Relaxed point defects in Ca2Nd2FeNb3O14 (P2/c)

Each is one defect in a periodic cell, named by the atoms that it adds and removes. Nearby atoms may have rearranged, and its site needn't be the most stable one. Unless it was free, the lattice is the bulk crystal's, which may come from another functional.

One interstitial Zn atom (Ca8Fe4Nb12Nd8O56Zn), relaxed in r2SCAN+U with the lattice free:
89
Lattice="-7.466 -0.0042 0.0115 7.3763 0.0158 -10.4908 7.368 -14.7146 -10.4745" pbc="T T T"
Ca 12.881 -12.928 -18.393
Nd 9.125 -12.976 -18.316
O 11.046 -12.904 -17.074
O 8.798 -10.706 -17.066
O 5.77 -10.661 -17.031
O 7.331 -12.903 -16.505
Ca 3.68 -14.704 -15.769
Fe 7.286 -11.069 -15.731
Nd 3.655 -11.049 -15.734
Nb 7.377 -7.384 -15.723
Ca 10.912 -7.37 -15.695
O 7.3 -9.185 -14.964
O 8.797 -6.947 -14.451
O 5.848 -14.274 -14.399
O 8.752 -14.235 -14.417
O 5.795 -11.358 -14.401
O 8.839 -11.399 -14.447
O 3.588 -9.176 -14.414
O 5.895 -6.946 -14.381
O 3.628 -12.814 -13.861
O 3.61 -5.548 -13.829
Ca 9.164 -9.232 -13.205
Nb 5.453 -5.399 -13.232
Nb 1.806 -12.778 -13.134
Nb 5.52 -12.774 -13.065
Nd 5.483 -9.136 -13.128
Nb 9.153 -5.346 -13.136
O 7.344 -5.549 -12.465
O 7.343 -12.801 -12.37
O 2.155 -14.228 -11.796
O 5.09 -14.24 -11.807
O 2.107 -11.389 -11.801
O 5.144 -11.363 -11.804
O 7.37 -9.172 -11.833
O 2.162 -6.941 -11.78
O 5.289 -4.071 -11.768
O 2.013 -4.037 -11.809
O 5.079 -6.861 -11.704
O 3.655 -1.713 -11.418
O 3.669 -9.194 -11.272
Ca 7.401 -14.61 -10.575
Ca 0.112 -7.403 -10.561
Fe 3.63 -11.09 -10.489
Nd 7.377 -11.023 -10.489
Nb 3.518 -7.466 -10.512
Nd 0.094 -3.464 -10.476
Fe 3.546 -3.505 -10.524
Nb 3.63 -0.007 -10.461
Zn 5.417 -5.362 -10.231
O 3.59 -12.901 -9.728
O 3.595 -5.567 -9.675
O -0.347 -5.55 -9.296
O 5.263 -3.278 -9.252
O -0.102 -12.901 -9.174
O 2.122 -10.683 -9.183
O 5.153 -10.675 -9.193
O 2.1 -7.763 -9.171
O 2.186 -0.434 -9.19
O 5.047 -0.443 -9.201
O 4.98 -7.848 -9.12
O 2.041 -3.367 -9.121
O -0.075 -9.253 -8.616
O -0.057 -1.835 -8.583
Nb 5.56 -9.288 -7.908
Nd 1.803 -5.563 -7.882
Nb 5.545 -2.002 -7.897
Nb 1.828 -9.362 -7.825
Nb 1.807 -1.943 -7.804
Ca -1.841 -5.693 -7.461
O 3.661 -1.83 -7.155
O 3.631 -9.276 -7.12
O 1.403 -7.818 -6.579
O -1.705 -3.372 -6.588
O 1.541 -3.357 -6.579
O -1.493 -0.461 -6.552
O 1.393 -0.417 -6.575
O -1.5 -7.836 -6.524
O 3.592 -5.595 -6.534
O -0.012 -5.604 -6.06
Nd 3.637 -3.643 -5.259
Fe -0.064 -3.665 -5.246
Nb -0.087 -0.022 -5.248
O -0.065 -1.77 -4.424
O 1.573 -4.051 -3.955
O -3.779 -1.759 -3.978
O -1.699 -3.965 -3.902
Ca 1.829 -1.632 -2.713
Nd -1.918 -1.742 -2.626
O 0.007 -1.719 -1.35
